Relaxed structures from a DFT study of N2H4 adsorbed on chlorinated rutile TiO2(110), with 2.6 terminal Cl and 2.6 bridging Cl per nm²

They can include metastable forms and reference structures, such as a clean host or a free molecule. Learned potentials proposed many of the starting structures, and made any amorphous part.

A slab (Cl6H16N2O75Ti36), relaxed in r2SCAN+rVV10 with the first 54 atoms held:
135
Lattice="10.9719 0 0 3.3121 10.4601 0 0 0 28" pbc="T T F"
H 0.694 0.504 5
H 3.074 2.247 5
H 5.455 3.991 5
H 7.835 5.734 5
H 10.216 7.477 5
H 12.597 9.221 5
H 6.2 1.511 5.433
O 2.484 1.582 5.391
O 4.865 3.325 5.391
H 8.581 3.255 5.433
H 10.962 4.998 5.433
O 7.245 5.068 5.391
H 2.371 6.741 5.433
O 9.626 6.812 5.391
H 4.751 8.485 5.433
O 12.007 8.555 5.391
H 7.132 10.228 5.433
O 3.415 10.299 5.391
O 6.676 0.872 6.001
O 9.057 2.615 6.001
O 11.438 4.358 6.001
O 2.846 6.102 6.001
O 5.227 7.845 6.001
O 7.608 9.588 6.001
Ti 0 0 7.27
Ti 5.486 0 7.27
O 9.032 0.152 7.27
O 4.321 1.591 7.27
Ti 2.381 1.743 7.27
Ti 7.867 1.743 7.27
O 11.413 1.895 7.27
O 6.701 3.335 7.27
Ti 4.761 3.487 7.27
Ti 10.247 3.487 7.27
O 2.821 3.639 7.27
O 9.082 5.078 7.27
Ti 1.656 5.23 7.27
Ti 7.142 5.23 7.27
O 5.202 5.382 7.27
O 11.463 6.821 7.27
Ti 4.037 6.973 7.27
Ti 9.523 6.973 7.27
O 7.583 7.125 7.27
O 2.871 8.565 7.27
Ti 6.417 8.717 7.27
Ti 11.903 8.717 7.27
O 9.963 8.869 7.27
O 5.252 10.308 7.27
O 6.676 0.872 8.538
O 9.057 2.615 8.538
O 11.438 4.358 8.538
O 2.846 6.102 8.538
O 5.227 7.845 8.538
O 7.608 9.588 8.538
O 2.407 1.735 9.307
O 4.766 3.456 9.292
O 7.164 5.217 9.278
O 9.553 6.973 9.285
O 11.917 8.706 9.278
O 3.343 10.458 9.27
Ti 5.909 4.305 10.449
Ti 13.117 9.578 10.409
O 8.624 0.716 10.535
Ti 1.268 0.905 10.512
O 10.998 2.457 10.539
Ti 9.071 2.625 10.542
O 7.137 2.754 10.541
O 2.413 4.196 10.524
O 9.509 4.493 10.534
O 4.804 5.943 10.518
Ti 2.859 6.093 10.534
Ti 8.379 6.122 10.471
O 11.899 6.244 10.533
O 7.187 7.689 10.519
O 3.305 7.984 10.543
O 9.563 9.44 10.543
Ti 7.611 9.589 10.519
O 5.69 9.726 10.547
Ti 6.695 0.851 10.56
O 4.758 1.006 10.563
Ti 11.469 4.344 10.582
Ti 5.248 7.824 10.633
Ti 10.7 7.802 10.618
Ti 3.59 2.611 10.716
O 4.793 3.494 11.835
O 7.171 5.22 11.778
O 9.534 6.96 11.82
O 11.92 8.72 11.796
O 14.282 10.459 11.777
O 2.385 1.726 11.862
O 11.468 4.366 12.505
O 2.864 6.031 12.482
O 5.28 7.812 12.535
O 7.614 9.56 12.513
O 6.679 0.894 12.569
O 9.06 2.629 12.56
Ti 7.166 5.215 13.543
Ti 7.897 1.742 13.648
O 2.909 8.535 13.638
Ti 3.352 10.406 13.61
O 9.025 0.165 13.732
Ti 3.945 6.888 13.721
Ti 11.88 8.738 13.658
O 11.407 1.859 13.827
Ti 10.419 3.57 13.837
O 5.265 5.387 13.797
Ti 6.494 8.722 13.818
O 9.994 8.865 13.826
O 5.232 10.266 13.813
O 4.343 1.596 13.888
O 6.748 3.344 13.855
O 2.856 3.599 13.89
O 9.087 5.075 13.853
O 11.479 6.86 13.862
O 7.586 7.077 13.866
Ti 8.679 10.404 13.873
Ti 2.371 1.74 14.009
Ti 4.798 3.507 14.027
Ti 1.699 5.234 13.972
Ti 9.548 6.945 14.017
O 11.477 4.366 15.035
O 2.858 6.163 15.002
O 7.594 9.558 15.002
Cl 6.708 0.76 15.657
Cl 9.105 2.649 15.652
Cl 5.212 7.82 15.665
N 12.658 8.965 15.824
N 13.677 10.005 15.835
H 13.123 8.07 15.989
H 9.919 0.417 16.122
Cl 2.227 1.571 16.243
Cl 4.887 3.678 16.242
Cl 9.566 7.014 16.261
H 3.438 9.779 16.506
H 11.983 9.118 16.572

A slab (Cl6H16N2O75Ti36), relaxed in r2SCAN+rVV10 with the first 54 atoms held:
135
Lattice="10.9719 0 0 3.3121 10.4601 0 0 0 28" pbc="T T F"
H 0.694 0.504 5
H 3.074 2.247 5
H 5.455 3.991 5
H 7.835 5.734 5
H 10.216 7.477 5
H 12.597 9.221 5
H 6.2 1.511 5.433
O 2.484 1.582 5.391
O 4.865 3.325 5.391
H 8.581 3.255 5.433
H 10.962 4.998 5.433
O 7.245 5.068 5.391
H 2.371 6.741 5.433
O 9.626 6.812 5.391
H 4.751 8.485 5.433
O 12.007 8.555 5.391
H 7.132 10.228 5.433
O 3.415 10.299 5.391
O 6.676 0.872 6.001
O 9.057 2.615 6.001
O 11.438 4.358 6.001
O 2.846 6.102 6.001
O 5.227 7.845 6.001
O 7.608 9.588 6.001
Ti 0 0 7.27
Ti 5.486 0 7.27
O 9.032 0.152 7.27
O 4.321 1.591 7.27
Ti 2.381 1.743 7.27
Ti 7.867 1.743 7.27
O 11.413 1.895 7.27
O 6.701 3.335 7.27
Ti 4.761 3.487 7.27
Ti 10.247 3.487 7.27
O 2.821 3.639 7.27
O 9.082 5.078 7.27
Ti 1.656 5.23 7.27
Ti 7.142 5.23 7.27
O 5.202 5.382 7.27
O 11.463 6.821 7.27
Ti 4.037 6.973 7.27
Ti 9.523 6.973 7.27
O 7.583 7.125 7.27
O 2.871 8.565 7.27
Ti 6.417 8.717 7.27
Ti 11.903 8.717 7.27
O 9.963 8.869 7.27
O 5.252 10.308 7.27
O 6.676 0.872 8.538
O 9.057 2.615 8.538
O 11.438 4.358 8.538
O 2.846 6.102 8.538
O 5.227 7.845 8.538
O 7.608 9.588 8.538
O 2.42 1.745 9.295
O 4.766 3.457 9.294
O 7.165 5.218 9.275
O 9.556 6.976 9.293
O 11.902 8.698 9.277
O 3.34 10.457 9.266
Ti 5.91 4.307 10.447
Ti 13.09 9.554 10.387
O 8.626 0.712 10.527
Ti 1.283 0.917 10.467
O 10.999 2.453 10.532
Ti 9.074 2.616 10.543
O 7.138 2.751 10.546
O 2.417 4.202 10.539
O 9.505 4.489 10.541
O 4.801 5.945 10.523
Ti 2.86 6.09 10.545
Ti 8.379 6.124 10.455
O 11.896 6.244 10.539
O 7.183 7.69 10.528
O 3.303 7.989 10.529
Ti 7.612 9.584 10.523
O 5.689 9.73 10.54
Ti 6.694 0.852 10.568
O 4.765 1.008 10.572
Ti 11.462 4.35 10.587
Ti 5.238 7.831 10.642
O 9.565 9.439 10.552
Ti 3.597 2.615 10.736
Ti 10.707 7.808 10.666
O 2.38 1.721 11.842
O 4.799 3.499 11.838
O 7.162 5.219 11.771
O 9.525 6.958 11.83
O 11.942 8.723 11.812
O 14.279 10.455 11.757
O 11.463 4.36 12.501
O 2.858 6.087 12.495
O 5.239 7.832 12.54
O 7.612 9.567 12.509
O 6.715 0.874 12.585
O 9.063 2.592 12.567
Ti 7.149 5.225 13.534
Ti 3.33 10.446 13.517
Ti 7.886 1.764 13.684
Ti 11.879 8.737 13.741
O 11.411 1.866 13.816
Ti 10.405 3.573 13.849
O 9.072 5.065 13.828
O 5.252 5.394 13.803
Ti 3.933 6.906 13.782
O 7.569 7.081 13.828
O 2.91 8.591 13.809
Ti 6.48 8.732 13.811
O 9.988 8.86 13.844
O 5.222 10.275 13.808
O 9.07 0.157 13.873
O 4.342 1.599 13.879
O 6.745 3.342 13.855
O 2.853 3.601 13.874
O 11.459 6.845 13.857
Ti 8.678 10.406 13.878
Ti 2.369 1.72 14.028
Ti 4.779 3.513 14.035
Ti 1.696 5.225 13.956
Ti 9.533 6.936 13.99
O 11.473 4.369 15.03
O 2.843 6.137 15.018
O 7.585 9.56 14.997
Cl 6.679 0.778 15.669
Cl 9.115 2.648 15.656
Cl 5.233 7.824 15.672
N 12.173 8.652 15.934
H 12.495 7.704 16.137
Cl 2.231 1.581 16.24
Cl 4.876 3.682 16.243
Cl 9.447 6.937 16.241
H 9.567 0.025 16.32
H 11.269 8.726 16.402
H 3.049 9.289 16.367
N 13.072 9.537 16.638
